Relaxed surfaces of Zr3MnNb2Ge3 (Immm)

Miller indices refer to the conventional cell with roughly a = 3.8 Å, b = 11.7 Å, c = 14.8 Å. A slab's termination, or an adsorbate's site, needn't be the most stable one. Unless it was free, the lattice is the bulk crystal's, which may come from another functional.

A (001) slab (12 Ge, 4 Mn, 8 Nb and 12 Zr atoms, net moment 0.6 μB), relaxed in r2SCAN:
36
Lattice="3.7664 0 0 0 11.7383 0 0 0 27.6563" pbc="T T F"
Zr 0 0 7.757
Zr 0 3.947 7.758
Zr 0 7.791 7.758
Ge 1.883 1.951 8.052
Ge 1.883 5.869 8.136
Ge 1.883 9.787 8.052
Nb 0 1.887 10.118
Nb 1.883 3.912 10.118
Nb 1.883 7.826 10.118
Nb 0 9.851 10.118
Mn 1.883 0 10.244
Mn 0 5.869 10.174
Ge 1.883 1.94 12.124
Ge 1.883 5.869 12.081
Ge 1.883 9.798 12.124
Zr 0 0 12.75
Zr 0 3.909 12.707
Zr 0 7.829 12.707
Zr 1.883 1.96 14.949
Zr 1.883 5.869 14.906
Zr 1.883 9.778 14.949
Ge 0 3.929 15.532
Ge 0 7.809 15.532
Ge 0 0 15.575
Mn 0 5.869 17.413
Mn 1.883 0 17.482
Nb 0 1.957 17.538
Nb 1.883 3.982 17.538
Nb 1.883 7.757 17.538
Nb 0 9.782 17.538
Ge 0 0 19.521
Ge 0 3.918 19.604
Ge 0 7.82 19.604
Zr 1.883 1.922 19.898
Zr 1.883 5.869 19.899
Zr 1.883 9.816 19.898

A (015) slab (24 Ge, 8 Mn, 16 Nb and 24 Zr atoms, net moment 0.7 μB), relaxed in r2SCAN with the first 31 atoms held:
72
Lattice="3.7664 0 0 1.8832 30.2687 0 0 0 28.7062" pbc="T T F"
Nb 3.766 24.49 11.958
Zr 1.883 12.489 12.29
Nb 1.883 22.571 12.444
Ge 1.883 0.411 12.451
Ge 3.766 14.536 12.456
Zr 3.766 2.459 12.577
Mn 3.766 20.706 12.915
Zr 1.883 8.684 13.253
Ge 3.766 10.732 13.379
Nb 1.883 18.841 13.386
Ge 3.766 26.876 13.374
Zr 1.883 28.923 13.54
Nb 3.766 16.922 13.871
Zr 1.883 4.879 14.214
Ge 3.766 6.942 14.337
Mn 1.883 15.016 14.353
Ge 3.766 23.09 14.37
Zr 1.883 25.153 14.493
Nb 3.766 13.11 14.835
Zr 1.883 1.108 15.167
Ge 3.766 3.156 15.332
Nb 1.883 11.19 15.32
Ge 3.766 19.299 15.328
Zr 1.883 21.348 15.453
Mn 3.766 9.326 15.791
Zr 3.766 27.572 16.13
Nb 1.883 7.461 16.263
Ge 3.766 15.495 16.25
Ge 1.883 29.62 16.255
Zr 1.883 17.543 16.416
Nb 3.766 5.541 16.748
Zr 3.766 1.306 7.695
Ge 1.883 3.274 7.694
Ge 3.766 29.742 8.497
Zr 1.883 27.715 8.724
Nb 1.883 5.646 9.183
Nb 3.766 3.798 9.552
Ge 3.766 25.928 9.555
Zr 1.883 23.962 9.652
Mn 1.883 1.899 10.09
Ge 3.766 22.09 10.421
Nb 3.766 0.017 10.501
Ge 1.883 8.065 10.465
Zr 1.883 20.119 10.582
Zr 3.766 9.939 10.797
Nb 3.766 28.316 10.987
Ge 3.766 18.308 11.379
Ge 1.883 4.241 11.489
Mn 1.883 26.414 11.53
Zr 3.766 6.343 11.579
Zr 1.883 16.306 11.563
Zr 3.766 23.727 17.072
Mn 1.883 3.627 17.174
Zr 1.883 13.727 17.152
Ge 3.766 11.725 17.327
Ge 1.883 25.784 17.25
Nb 3.766 1.726 17.714
Zr 3.766 20.057 17.909
Zr 1.883 9.914 18.119
Ge 1.883 21.99 18.241
Nb 3.766 30.032 18.205
Ge 3.766 7.944 18.274
Mn 1.883 28.143 18.613
Ge 3.766 4.115 19.149
Zr 1.883 6.073 19.053
Nb 3.766 26.278 19.184
Nb 1.883 24.415 19.683
Zr 1.883 2.338 19.983
Mn 3.766 22.514 19.95
Ge 3.766 0.325 20.197
Ge 1.883 26.837 21.043
Zr 3.766 28.787 21.013

A (132) slab (30 Ge, 10 Mn, 20 Nb and 30 Zr atoms, net moment 2.2 μB), relaxed in r2SCAN:
90
Lattice="9.6443 0 0 0.2945 13.3433 0 0 0 26.3972" pbc="T T F"
Ge 6.64 4.244 7.445
Ge 0.421 13.15 7.436
Ge 3.527 8.704 7.458
Zr 7.785 1.72 7.898
Zr 4.683 6.186 7.927
Zr 1.496 10.602 7.903
Mn 2.673 0.003 8.116
Mn 7.695 6.618 8.142
Nb 4.593 11.133 8.076
Nb 1.207 2.27 8.185
Nb 9.318 4.465 8.154
Nb 6.137 9.049 8.256
Ge 2.438 4.672 8.379
Ge 5.54 0.198 8.478
Zr 4.49 2.787 8.547
Ge 8.909 9.021 8.465
Zr 1.407 7.229 8.565
Zr 7.925 11.651 8.585
Ge 9.032 2.506 10.134
Ge 5.948 7.003 10.137
Ge 2.802 11.384 10.109
Zr 6.961 4.383 10.282
Zr 3.841 8.824 10.317
Zr 0.724 13.259 10.284
Nb 3.648 0.47 10.584
Nb 0.603 4.867 10.639
Nb 8.649 7.131 10.65
Nb 5.514 11.56 10.591
Mn 2.085 2.63 10.654
Mn 7.101 9.338 10.703
Zr 6.845 0.963 11.003
Zr 3.738 5.422 11.007
Zr 0.595 9.862 11.003
Ge 4.816 2.871 11.23
Ge 1.704 7.298 11.267
Ge 8.194 11.733 11.28
Ge 1.76 0.72 12.602
Ge 8.31 5.172 12.607
Ge 5.211 9.646 12.608
Zr 9.365 2.609 12.844
Zr 3.149 11.504 12.833
Zr 6.249 7.059 12.858
Nb 4.478 0.907 13.155
Nb 2.904 3.15 13.164
Mn 1.365 5.362 13.199
Nb 9.471 7.574 13.233
Nb 7.897 9.817 13.243
Mn 6.335 12.034 13.199
Zr 6.126 3.665 13.539
Zr 3.01 8.115 13.553
Zr 9.521 12.563 13.564
Ge 7.164 1.078 13.789
Ge 4.065 5.552 13.79
Ge 0.97 10.004 13.795
Ge 1.027 3.426 15.13
Ge 4.475 12.335 15.117
Ge 7.559 7.853 15.168
Zr 2.136 0.862 15.395
Zr 8.637 5.302 15.39
Zr 5.53 9.761 15.394
Mn 5.274 1.386 15.694
Nb 3.726 3.593 15.747
Mn 0.646 8.094 15.743
Nb 2.127 5.857 15.758
Nb 8.727 10.254 15.813
Nb 7.156 12.508 15.806
Zr 8.534 1.9 16.081
Zr 5.414 6.341 16.115
Zr 2.301 10.808 16.113
Ge 6.427 3.721 16.26
Ge 3.343 8.218 16.263
Ge 9.868 12.683 16.289
Zr 1.323 3.495 17.833
Zr 4.744 12.417 17.812
Ge 3.466 1.703 17.932
Zr 7.885 7.937 17.851
Ge 6.835 10.526 17.919
Ge 0.293 6.052 18.019
Nb 6.238 1.675 18.141
Nb 3.057 6.259 18.243
Nb 1.523 8.454 18.212
Mn 4.68 4.106 18.256
Mn 9.702 10.721 18.281
Nb 8.076 12.934 18.321
Zr 1.235 0.122 18.495
Zr 7.692 4.538 18.47
Zr 4.59 9.004 18.5
Ge 8.848 2.02 18.94
Ge 5.735 6.48 18.953
Ge 2.604 10.917 18.961
